Relaxed structures from a DFT study of these cases:
- the reaction O-H* + Hf(MeCp)2Me2 → O-Hf(MeCp)Me2* + MeCpH (Hf(MeCp)2Me2 = dimethylbis(methylcyclopentadienyl)hafnium) on amorphous HfO2 with 6.7 OH per nm²
- the reaction Hf(MeCp)2Me2 → Hf(MeCp)2Me* + Me* (Hf(MeCp)2Me2 = dimethylbis(methylcyclopentadienyl)hafnium) on amorphous HfO2 with 6.7 OH per nm²
- the reaction O-H* + Hf(MeCp)2Me2 → O-Hf(MeCp)2Me* + CH4 (Hf(MeCp)2Me2 = dimethylbis(methylcyclopentadienyl)hafnium) on amorphous HfO2 with 6.7 OH per nm²
- dimethylbis(methylcyclopentadienyl)hafnium adsorbed on amorphous HfO2 with 6.7 OH per nm²

They can include metastable forms and reference structures, such as a clean host or a free molecule. Learned potentials proposed many of the starting structures, and made any amorphous part.

A slab (C13H30Hf29O63), relaxed in r2SCAN+rVV10 with the first 49 atoms held:
135
Lattice="11.0452 0 0 -0.3012 10.8186 0 0 0 35" pbc="T T F"
H 3.936 6.808 6
O 4.146 7.474 6.655
H 0.503 1.544 7.021
H 2.618 3.776 7.006
O 1.034 0.885 7.479
O 1.971 3.436 7.627
H 6.892 8.544 7.691
O 1.544 9.102 7.87
O 9.528 8.735 8.066
Hf 3.057 7.979 8.209
H 4.377 10.627 8.22
O 2.018 6.307 8.3
O 4.565 9.685 8.312
O 6.901 8.256 8.61
Hf -0.088 9.996 8.558
O 10.165 4.413 8.75
Hf 2.333 1.742 8.914
O 4.261 1.958 8.916
Hf 1.026 4.792 8.981
H 6.879 6.044 8.958
O 9.872 0.572 9.287
O 6.962 5.309 9.578
O 7.57 2.533 9.751
Hf 8.725 8.243 9.782
O 1.72 0.124 9.932
Hf 5.617 9.168 10.042
O 1.548 3.061 10.13
Hf 8.717 4.309 10.109
O 3.958 7.954 10.117
Hf 5.618 2.347 10.356
O 9.403 6.454 10.39
O 10.53 9.066 10.431
O 5.564 0.263 10.567
Hf 8.797 1.012 10.78
O 7.66 9.826 10.836
O 0.983 5.385 10.872
O 5.046 4.194 10.951
O 6.887 7.56 10.973
O 9.74 2.813 11.216
Hf 6.206 5.764 11.69
O 1.466 8.172 11.661
Hf 0.732 10.249 11.7
Hf -0.152 6.857 11.828
Hf 0.517 3.438 11.92
O 7.726 4.499 11.956
O 4.279 2.08 12.061
O 6.846 1.814 12.203
Hf 3.387 7.977 12.179
O 5.192 9.052 12.168
O 9.954 0.162 12.265
O 0.976 1.476 12.338
O 4.174 6.112 12.329
O 2.797 10.177 12.546
Hf 5.15 0.3 12.635
O 10.3 5.036 12.598
Hf 7.387 8.702 12.741
Hf 4.026 4.007 12.768
O 9.408 8.089 12.789
O 2.09 3.859 13.158
O 6.737 6.885 13.463
O 6.689 10.459 13.487
Hf 7.478 3.123 13.614
O 5.77 4.24 13.622
O 0.451 9.901 13.728
O 0.391 6.868 13.918
Hf 10.792 1.062 13.993
O -0.067 3.155 14.239
O 3.023 8.107 14.235
O 8.862 1.727 14.261
O 4.428 0.155 14.53
Hf 10.23 5.152 14.584
O 8.282 4.702 14.799
Hf 10.164 8.592 14.753
O 7.947 8.762 14.829
Hf 2.249 10.084 14.763
H 5.793 4.875 14.938
O 3.202 5.177 15.007
Hf 7.917 0.127 15.138
O 1.577 1.219 15.069
O 6.568 1.86 15.103
Hf 1.87 3.325 15.164
O 3.898 2.838 15.325
Hf 7.42 6.696 15.361
Hf 1.947 6.795 15.366
O 9.633 10.517 15.394
O 9.457 6.838 15.624
O 0.751 5.056 15.829
O 5.883 5.319 15.857
O 0.999 8.611 15.858
Hf 4.938 1.305 16.102
O 3.134 10.642 16.706
O 6.254 10.679 16.706
Hf 4.202 4.649 16.816
O 6.596 7.69 16.911
H 6.155 9.741 16.967
O 3.027 6.494 17.134
O 2.339 3.602 17.257
H 5.983 7.18 17.456
H 2.583 10.61 17.493
O 5.038 2.767 17.623
H 1.655 4.186 17.605
H 3.201 6.999 17.935
H 5.534 2.916 18.43
O 4.916 5.324 18.553
H 1.422 5.876 19.069
H 7.343 7.406 19.1
H 7.769 4.78 19.414
H 4.678 8.444 19.375
H 2.932 3.462 19.615
H 3.031 7.865 19.684
C 7.221 6.85 20.017
C 4.054 7.88 20.081
C 7.442 5.465 20.184
C 1.285 5.854 20.152
H 0.367 5.295 20.356
Hf 4.947 5.819 20.42
C 3.109 4.042 20.51
H 1.119 6.879 20.484
C 2.444 5.233 20.862
H 3.998 8.483 20.994
C 6.776 7.365 21.256
H 7.305 2.968 21.431
H 4.735 2.895 21.518
C 4.085 3.758 21.497
C 7.137 5.111 21.522
H 6.51 8.392 21.453
C 3.008 5.681 22.09
C 7.37 3.779 22.158
C 6.727 6.301 22.181
C 3.993 4.761 22.497
H 8.37 3.741 22.599
H 2.713 6.576 22.619
H 6.656 3.577 22.958
H 6.433 6.375 23.218
H 4.586 4.82 23.395

A slab (C13H30Hf29O63), relaxed in r2SCAN+rVV10 with the first 49 atoms held:
135
Lattice="11.0452 0 0 -0.3012 10.8186 0 0 0 35" pbc="T T F"
H 3.936 6.808 6
O 4.146 7.474 6.655
H 0.503 1.544 7.021
H 2.618 3.776 7.006
O 1.034 0.885 7.479
O 1.971 3.436 7.627
H 6.892 8.544 7.691
O 1.544 9.102 7.87
O 9.528 8.735 8.066
Hf 3.057 7.979 8.209
H 4.377 10.627 8.22
O 2.018 6.307 8.3
O 4.565 9.685 8.312
O 6.901 8.256 8.61
Hf -0.088 9.996 8.558
O 10.165 4.413 8.75
Hf 2.333 1.742 8.914
O 4.261 1.958 8.916
Hf 1.026 4.792 8.981
H 6.879 6.044 8.958
O 9.872 0.572 9.287
O 6.962 5.309 9.578
O 7.57 2.533 9.751
Hf 8.725 8.243 9.782
O 1.72 0.124 9.932
Hf 5.617 9.168 10.042
O 1.548 3.061 10.13
Hf 8.717 4.309 10.109
O 3.958 7.954 10.117
Hf 5.618 2.347 10.356
O 9.403 6.454 10.39
O 10.53 9.066 10.431
O 5.564 0.263 10.567
Hf 8.797 1.012 10.78
O 7.66 9.826 10.836
O 0.983 5.385 10.872
O 5.046 4.194 10.951
O 6.887 7.56 10.973
O 9.74 2.813 11.216
Hf 6.206 5.764 11.69
O 1.466 8.172 11.661
Hf 0.732 10.249 11.7
Hf -0.152 6.857 11.828
Hf 0.517 3.438 11.92
O 7.726 4.499 11.956
O 4.279 2.08 12.061
O 6.846 1.814 12.203
Hf 3.387 7.977 12.179
O 5.192 9.052 12.168
O 9.953 0.162 12.265
O 0.976 1.476 12.338
O 4.175 6.113 12.33
O 2.797 10.177 12.547
Hf 5.15 0.3 12.635
O 10.301 5.036 12.599
Hf 7.388 8.702 12.74
Hf 4.024 4.007 12.766
O 9.409 8.089 12.789
O 2.089 3.858 13.159
O 6.739 6.885 13.463
O 6.689 10.459 13.487
Hf 7.479 3.123 13.614
O 5.769 4.24 13.617
O 0.452 9.902 13.728
O 0.391 6.869 13.919
Hf 10.792 1.063 13.993
O -0.068 3.155 14.242
O 3.023 8.107 14.236
O 8.863 1.727 14.26
O 4.428 0.159 14.529
Hf 10.228 5.152 14.586
O 8.28 4.702 14.801
Hf 10.164 8.593 14.753
O 7.949 8.764 14.827
Hf 2.25 10.085 14.763
H 5.787 4.882 14.921
O 3.197 5.178 15.006
Hf 7.917 0.128 15.138
O 1.577 1.22 15.069
O 6.569 1.862 15.103
Hf 1.868 3.327 15.167
O 3.897 2.84 15.327
Hf 7.418 6.7 15.363
Hf 1.945 6.797 15.368
O 9.633 10.518 15.395
O 9.456 6.84 15.626
O 0.748 5.056 15.833
O 5.874 5.327 15.842
O 0.998 8.613 15.859
Hf 4.939 1.307 16.102
O 3.135 10.643 16.706
O 6.253 10.678 16.703
Hf 4.201 4.651 16.811
O 6.578 7.707 16.893
H 6.151 9.738 16.957
O 3.025 6.493 17.137
O 2.343 3.6 17.26
H 5.986 7.198 17.462
H 2.585 10.611 17.493
O 5.049 2.773 17.619
H 1.659 4.175 17.622
H 7.31 4.908 17.891
H 3.212 7.005 17.93
H 8.948 5.46 18.273
H 5.569 2.924 18.411
O 4.952 5.337 18.528
C 8.068 4.953 18.679
H 8.356 3.928 18.92
H 1.521 5.829 19.089
H 7.308 7.748 19.16
H 4.7 8.463 19.369
H 3.072 3.417 19.651
H 3.073 7.86 19.733
C 7.561 5.669 19.889
C 7.248 7.044 19.978
C 4.11 7.886 20.092
C 1.378 5.78 20.171
H 0.483 5.18 20.36
Hf 5.029 5.832 20.395
C 3.246 4.011 20.537
H 1.17 6.791 20.521
C 2.558 5.194 20.878
H 4.081 8.481 21.011
C 7.305 5.1 21.163
C 6.856 7.334 21.309
H 7.462 4.065 21.43
H 4.906 2.917 21.549
C 4.234 3.762 21.521
H 6.57 8.305 21.684
C 6.904 6.139 22.048
C 3.119 5.669 22.096
C 4.128 4.778 22.506
H 2.805 6.562 22.617
H 6.685 6.032 23.098
H 4.721 4.856 23.403

A slab (C8H26Hf29O63), relaxed in r2SCAN+rVV10 with the first 49 atoms held:
126
Lattice="11.0452 0 0 -0.3012 10.8186 0 0 0 35" pbc="T T F"
H 3.936 6.808 6
O 4.146 7.474 6.655
H 0.503 1.544 7.021
H 2.618 3.776 7.006
O 1.034 0.885 7.479
O 1.971 3.436 7.627
H 6.892 8.544 7.691
O 1.544 9.102 7.87
O 9.528 8.735 8.066
Hf 3.057 7.979 8.209
H 4.377 10.627 8.22
O 2.018 6.307 8.3
O 4.565 9.685 8.312
O 6.901 8.256 8.61
Hf -0.088 9.996 8.558
O 10.165 4.413 8.75
Hf 2.333 1.742 8.914
O 4.261 1.958 8.916
Hf 1.026 4.792 8.981
H 6.879 6.044 8.958
O 9.872 0.572 9.287
O 6.962 5.309 9.578
O 7.57 2.533 9.751
Hf 8.725 8.243 9.782
O 1.72 0.124 9.932
Hf 5.617 9.168 10.042
O 1.548 3.061 10.13
Hf 8.717 4.309 10.109
O 3.958 7.954 10.117
Hf 5.618 2.347 10.356
O 9.403 6.454 10.39
O 10.53 9.066 10.431
O 5.564 0.263 10.567
Hf 8.797 1.012 10.78
O 7.66 9.826 10.836
O 0.983 5.385 10.872
O 5.046 4.194 10.951
O 6.887 7.56 10.973
O 9.74 2.813 11.216
Hf 6.206 5.764 11.69
O 1.466 8.172 11.661
Hf 0.732 10.249 11.7
Hf -0.152 6.857 11.828
Hf 0.517 3.438 11.92
O 7.726 4.499 11.956
O 4.279 2.08 12.061
O 6.846 1.814 12.203
Hf 3.387 7.977 12.179
O 5.192 9.052 12.168
O 9.958 0.164 12.262
O 0.981 1.477 12.339
O 4.171 6.112 12.329
Hf 5.151 0.3 12.638
O 10.295 5.035 12.592
O 2.797 10.181 12.551
Hf 7.383 8.696 12.745
Hf 4.026 4.004 12.769
O 9.406 8.093 12.791
O 2.088 3.875 13.163
O 6.735 6.884 13.466
O 6.69 10.457 13.488
Hf 7.476 3.124 13.612
O 5.771 4.246 13.617
O 0.452 9.901 13.729
O 0.387 6.867 13.907
Hf 10.79 1.062 13.99
O -0.07 3.15 14.226
O 3.024 8.112 14.235
O 8.86 1.725 14.261
O 4.434 0.15 14.537
Hf 10.224 5.144 14.576
O 8.279 4.698 14.806
Hf 10.159 8.595 14.751
O 7.94 8.759 14.838
Hf 2.251 10.088 14.763
H 5.78 4.889 14.934
O 3.211 5.194 15.021
Hf 7.914 0.129 15.14
O 1.572 1.22 15.073
O 6.561 1.86 15.089
Hf 1.865 3.326 15.167
O 3.896 2.848 15.302
Hf 1.93 6.791 15.341
Hf 7.433 6.687 15.373
O 9.63 10.517 15.392
O 9.469 6.834 15.612
O 0.749 5.043 15.809
O 5.869 5.333 15.852
O 0.999 8.61 15.859
Hf 4.934 1.329 16.098
O 3.126 10.668 16.715
O 6.261 10.713 16.721
Hf 4.191 4.673 16.821
O 6.702 7.63 16.987
H 6.183 9.797 17.043
O 2.943 6.484 17.14
O 2.36 3.59 17.253
H 2.543 10.716 17.478
O 5.065 2.814 17.597
H 6.158 7.086 17.572
H 1.691 4.14 17.678
H 2.942 7.001 17.949
H 4.435 8.68 18.184
H 5.574 2.947 18.399
O 4.94 5.392 18.552
H 1.739 8.649 18.677
C 4.47 8.55 19.259
H 1.626 5.862 19.649
H 6.649 8.306 19.653
C 1.929 8.84 19.737
H 1.684 9.891 19.922
C 5.641 8.363 20.038
C 3.347 8.565 20.125
Hf 4.435 6.21 20.202
H 2.355 4.411 20.336
H 1.226 8.24 20.317
C 2.334 5.508 20.406
H 1.905 5.763 21.381
C 5.244 8.274 21.395
C 3.837 8.386 21.443
H 5.351 4.008 21.608
C 5.507 5.081 21.78
H 6.589 5.247 21.799
H 5.899 8.12 22.239
H 3.225 8.328 22.333
H 5.132 5.303 22.785

A slab (C8H26Hf29O63), relaxed in r2SCAN+rVV10 with the first 49 atoms held:
126
Lattice="11.0452 0 0 -0.3012 10.8186 0 0 0 35" pbc="T T F"
H 3.936 6.808 6
O 4.146 7.474 6.655
H 0.503 1.544 7.021
H 2.618 3.776 7.006
O 1.034 0.885 7.479
O 1.971 3.436 7.627
H 6.892 8.544 7.691
O 1.544 9.102 7.87
O 9.528 8.735 8.066
Hf 3.057 7.979 8.209
H 4.377 10.627 8.22
O 2.018 6.307 8.3
O 4.565 9.685 8.312
O 6.901 8.256 8.61
Hf -0.088 9.996 8.558
O 10.165 4.413 8.75
Hf 2.333 1.742 8.914
O 4.261 1.958 8.916
Hf 1.026 4.792 8.981
H 6.879 6.044 8.958
O 9.872 0.572 9.287
O 6.962 5.309 9.578
O 7.57 2.533 9.751
Hf 8.725 8.243 9.782
O 1.72 0.124 9.932
Hf 5.617 9.168 10.042
O 1.548 3.061 10.13
Hf 8.717 4.309 10.109
O 3.958 7.954 10.117
Hf 5.618 2.347 10.356
O 9.403 6.454 10.39
O 10.53 9.066 10.431
O 5.564 0.263 10.567
Hf 8.797 1.012 10.78
O 7.66 9.826 10.836
O 0.983 5.385 10.872
O 5.046 4.194 10.951
O 6.887 7.56 10.973
O 9.74 2.813 11.216
Hf 6.206 5.764 11.69
O 1.466 8.172 11.661
Hf 0.732 10.249 11.7
Hf -0.152 6.857 11.828
Hf 0.517 3.438 11.92
O 7.726 4.499 11.956
O 4.279 2.08 12.061
O 6.846 1.814 12.203
Hf 3.387 7.977 12.179
O 5.192 9.052 12.168
O 9.959 0.164 12.261
O 0.982 1.478 12.339
O 4.172 6.113 12.329
Hf 5.152 0.3 12.637
O 10.297 5.037 12.593
O 2.797 10.18 12.55
Hf 7.383 8.696 12.745
Hf 4.026 4.002 12.768
O 9.406 8.093 12.793
O 2.087 3.879 13.162
O 6.736 6.884 13.465
O 6.692 10.458 13.488
Hf 7.48 3.126 13.609
O 5.774 4.247 13.606
O 0.452 9.905 13.728
O 0.391 6.869 13.913
Hf 10.79 1.063 13.99
O -0.07 3.153 14.227
O 3.02 8.112 14.24
O 8.861 1.725 14.26
O 4.436 0.148 14.535
Hf 10.228 5.149 14.579
O 8.283 4.7 14.804
Hf 10.159 8.597 14.753
O 7.938 8.759 14.841
Hf 2.251 10.088 14.762
H 5.787 4.887 14.908
O 3.206 5.204 15.017
Hf 7.913 0.131 15.14
O 1.571 1.223 15.074
O 6.563 1.865 15.087
Hf 1.864 3.327 15.162
O 3.898 2.855 15.279
Hf 7.433 6.69 15.372
Hf 1.927 6.802 15.364
O 9.628 10.518 15.391
O 9.47 6.837 15.617
O 0.75 5.046 15.816
O 5.873 5.33 15.828
O 0.995 8.62 15.858
Hf 4.93 1.337 16.089
O 3.121 10.683 16.713
O 6.252 10.715 16.717
Hf 4.196 4.683 16.797
O 6.682 7.612 16.989
H 6.157 9.795 17.024
O 2.367 3.591 17.246
O 2.945 6.468 17.164
H 6.12 7.054 17.548
H 2.519 10.747 17.461
O 5.058 2.817 17.592
H 1.695 4.155 17.647
H 3.077 6.963 17.975
H 5.578 2.918 18.395
O 4.981 5.466 18.481
H 4.787 8.653 18.573
H 7.227 7.621 19.488
C 4.577 8.91 19.614
H 4.86 9.958 19.748
H 3.499 8.845 19.778
H 6.961 3.418 20.385
H 2.571 4.345 20.43
Hf 5.06 5.544 20.382
C 6.621 7.488 20.375
H 5.322 2.781 20.597
H 2.251 6.071 20.596
C 5.326 8.031 20.567
C 6.005 3.59 20.897
C 2.922 5.265 20.917
C 6.963 6.73 21.524
H 7.88 6.18 21.672
C 4.874 7.6 21.843
H 6.199 3.445 21.964
H 2.766 5.141 21.995
H 3.915 7.838 22.28
C 5.886 6.808 22.433
H 5.827 6.313 23.391

A slab (C14H34Hf29O63), relaxed in r2SCAN+rVV10 with the first 49 atoms held:
140
Lattice="11.0452 0 0 -0.3012 10.8186 0 0 0 35" pbc="T T F"
H 3.936 6.808 6
O 4.146 7.474 6.655
H 0.503 1.544 7.021
H 2.618 3.776 7.005
O 1.034 0.885 7.479
O 1.971 3.436 7.627
H 6.892 8.544 7.691
O 1.544 9.102 7.87
O 9.528 8.735 8.066
Hf 3.057 7.979 8.209
H 4.377 10.627 8.22
O 2.018 6.307 8.3
O 4.565 9.685 8.312
O 6.901 8.256 8.61
Hf -0.088 9.996 8.558
O 10.165 4.413 8.75
Hf 2.333 1.742 8.914
O 4.261 1.958 8.916
Hf 1.026 4.792 8.981
H 6.879 6.044 8.958
O 9.872 0.572 9.287
O 6.962 5.309 9.578
O 7.57 2.533 9.751
Hf 8.725 8.243 9.782
O 1.72 0.124 9.932
Hf 5.617 9.168 10.042
O 1.548 3.061 10.13
Hf 8.717 4.309 10.109
O 3.958 7.954 10.117
Hf 5.618 2.347 10.356
O 9.403 6.454 10.39
O 10.53 9.066 10.431
O 5.564 0.263 10.567
Hf 8.797 1.012 10.78
O 7.66 9.826 10.836
O 0.983 5.385 10.872
O 5.046 4.194 10.951
O 6.887 7.56 10.973
O 9.74 2.813 11.216
Hf 6.206 5.764 11.69
O 1.466 8.172 11.661
Hf 0.732 10.249 11.7
Hf -0.152 6.857 11.828
Hf 0.517 3.438 11.92
O 7.726 4.499 11.956
O 4.279 2.08 12.061
O 6.846 1.814 12.203
Hf 3.387 7.977 12.179
O 5.192 9.052 12.168
O 9.985 0.166 12.229
O 0.999 1.49 12.35
O 4.174 6.12 12.337
O 2.774 10.158 12.544
O 10.283 5.041 12.58
Hf 5.231 0.306 12.652
Hf 4.031 3.974 12.788
O 9.395 8.103 12.83
Hf 7.357 8.711 12.798
O 2.075 3.941 13.165
O 6.789 6.866 13.485
Hf 7.466 3.128 13.593
O 5.785 4.319 13.601
O 6.68 10.438 13.584
O 0.438 9.893 13.72
O 0.412 6.85 13.9
Hf 10.759 1.058 13.961
O 8.844 1.733 14.207
O -0.084 3.153 14.195
O 3.023 8.126 14.266
O 4.366 0.182 14.481
Hf 10.26 5.128 14.559
Hf 10.15 8.588 14.744
Hf 2.232 10.096 14.718
O 8.297 4.723 14.821
H 5.737 5.052 14.835
O 6.475 1.915 14.989
O 3.22 5.277 15.034
O 7.911 8.671 14.987
O 1.527 1.233 15.079
O 3.866 2.901 15.101
Hf 1.845 3.3 15.13
Hf 7.958 0.25 15.336
O 9.635 10.495 15.332
Hf 7.536 6.628 15.391
Hf 1.908 6.815 15.353
O 9.558 6.803 15.646
O 0.765 5.019 15.811
O 5.826 5.483 15.778
O 0.965 8.611 15.866
Hf 4.877 1.387 16.001
H 5.481 9.731 16.393
O 5.93 10.569 16.546
O 3.054 10.722 16.676
Hf 4.177 4.755 16.756
H 8.194 2.609 16.926
C 8.366 1.559 17.199
O 2.429 3.559 17.208
O 2.849 6.449 17.237
H 2.698 0.041 17.364
H 9.414 9.584 17.353
O 5.09 2.908 17.475
O 7.33 6.896 17.537
H 9.393 1.495 17.585
H 1.725 4.067 17.632
H 9.168 4.56 17.566
H 6.494 6.412 17.85
H 3.064 7.054 17.949
H 7.708 1.33 18.046
H 5.899 3.014 17.986
H 0.156 6.26 18.031
H 0.83 8.823 18.123
O 5.186 5.599 18.328
C 9.193 9.413 18.396
C 9.461 4.954 18.529
H 7.006 9.801 18.517
C 10.527 5.861 18.774
C 7.932 9.568 19.022
H 4.924 5.842 19.217
Hf 8.52 7.174 19.243
C 0.594 9.09 19.155
H 1.004 10.089 19.343
H 6.81 4.007 19.414
C 10.165 9.125 19.383
H 7.981 2.704 19.668
C 8.827 4.656 19.753
H 1.108 8.41 19.836
C 7.696 3.71 19.981
C 10.564 6.102 20.172
H 5.986 7.506 20.401
C 8.115 9.355 20.402
C 9.482 9.056 20.625
H 6.452 5.81 20.671
H 0.221 6.732 20.693
C 6.812 6.841 20.684
C 9.504 5.39 20.763
H 7.419 3.685 21.035
H 7.348 9.391 21.157
H 9.936 8.841 21.582
H 7.057 7.076 21.724
H 9.244 5.383 21.812

A slab (C14H34Hf29O63), relaxed in r2SCAN+rVV10 with the first 49 atoms held:
140
Lattice="11.0452 0 0 -0.3012 10.8186 0 0 0 35" pbc="T T F"
H 3.936 6.808 6
O 4.147 7.473 6.655
H 0.503 1.544 7.021
H 2.618 3.776 7.005
O 1.034 0.885 7.479
O 1.971 3.436 7.627
H 6.892 8.544 7.691
O 1.544 9.102 7.869
O 9.528 8.735 8.066
Hf 3.057 7.979 8.209
H 4.377 10.627 8.22
O 2.018 6.307 8.3
O 4.565 9.685 8.311
O 6.901 8.257 8.61
Hf -0.088 9.996 8.559
O 10.165 4.413 8.75
Hf 2.333 1.742 8.914
O 4.261 1.958 8.916
Hf 1.026 4.792 8.981
H 6.879 6.044 8.958
O 9.872 0.572 9.287
O 6.962 5.309 9.578
O 7.571 2.533 9.751
Hf 8.725 8.243 9.782
O 1.72 0.124 9.932
Hf 5.617 9.168 10.042
O 1.548 3.061 10.13
Hf 8.717 4.309 10.109
O 3.958 7.954 10.117
Hf 5.618 2.347 10.356
O 9.403 6.454 10.389
O 10.53 9.066 10.431
O 5.564 0.263 10.567
Hf 8.797 1.012 10.78
O 7.66 9.826 10.836
O 0.983 5.385 10.872
O 5.046 4.194 10.951
O 6.887 7.56 10.973
O 9.74 2.813 11.216
Hf 6.206 5.764 11.69
O 1.466 8.172 11.661
Hf 0.733 10.249 11.7
Hf -0.152 6.857 11.828
Hf 0.517 3.438 11.92
O 7.726 4.499 11.956
O 4.279 2.079 12.061
O 6.846 1.814 12.203
Hf 3.387 7.977 12.179
O 5.192 9.052 12.168
O 9.969 0.168 12.253
O 0.994 1.49 12.346
O 4.18 6.12 12.346
O 2.789 10.182 12.546
Hf 5.159 0.299 12.631
O 10.291 5.043 12.595
Hf 7.384 8.702 12.747
Hf 4.042 3.967 12.815
O 9.409 8.099 12.794
O 2.077 3.966 13.149
O 6.75 6.896 13.473
O 6.698 10.467 13.492
Hf 7.492 3.143 13.596
O 5.81 4.302 13.603
O 0.45 9.912 13.73
O 0.391 6.873 13.923
Hf 10.781 1.065 13.981
O -0.07 3.16 14.212
O 8.858 1.735 14.259
O 3 8.118 14.251
O 4.448 0.099 14.522
Hf 10.236 5.16 14.578
Hf 10.153 8.609 14.748
O 8.299 4.704 14.818
O 7.941 8.773 14.845
Hf 2.248 10.089 14.762
H 5.815 4.889 14.915
O 3.89 2.833 14.958
O 1.544 1.241 15.077
O 6.55 1.893 15.065
Hf 1.869 3.332 15.114
O 3.22 5.251 15.072
Hf 7.888 0.158 15.155
Hf 7.44 6.718 15.381
Hf 1.909 6.82 15.384
O 9.62 10.527 15.383
O 9.479 6.85 15.628
O 0.757 5.022 15.83
O 5.896 5.337 15.843
O 0.98 8.635 15.869
Hf 4.86 1.408 15.996
H 9.855 2.833 16.712
O 6.139 10.741 16.652
O 3.066 10.79 16.695
Hf 4.205 4.807 16.83
H 6.001 9.822 16.942
O 6.679 7.656 16.98
O 2.568 3.442 17.151
O 2.93 6.528 17.199
H 2.704 0.152 17.376
O 5.183 2.946 17.471
H 9.509 0.317 17.557
H 0.887 1.188 17.64
C 9.266 2.53 17.567
H 6.103 7.166 17.587
H 7.558 5.129 17.749
H 6.104 3.017 17.755
H 1.909 3.713 17.805
H 9.311 5.334 17.809
C 9.059 1.196 17.998
H 3.054 6.994 18.029
C 8.459 4.887 18.323
C 8.588 3.406 18.449
H 0.304 4.574 18.388
O 4.908 5.666 18.527
C 0.923 1 18.718
H 0.491 10.739 18.858
H 1.922 1.269 19.085
H 5.527 5.179 19.075
C 8.264 1.236 19.163
H 8.361 5.374 19.296
C 7.982 2.597 19.448
C 0.352 4.234 19.43
H 7.915 0.378 19.717
H 1.403 4.223 19.749
Hf 10.435 2.235 19.804
H -0.121 5.029 20.018
H 7.395 2.964 20.279
H 9.566 9.615 20.893
H 0.284 9.624 20.968
H 1.823 1.138 21.532
C 10.424 9.939 21.486
C 10.721 0.597 21.719
C 0.81 1.45 21.735
C 9.595 1.4 22.016
C 0.387 2.761 22.04
H 8.576 1.049 22.08
H 1.016 3.634 22.111
C 10.027 2.736 22.201
H 9.396 3.583 22.429
H 10.381 9.403 22.438
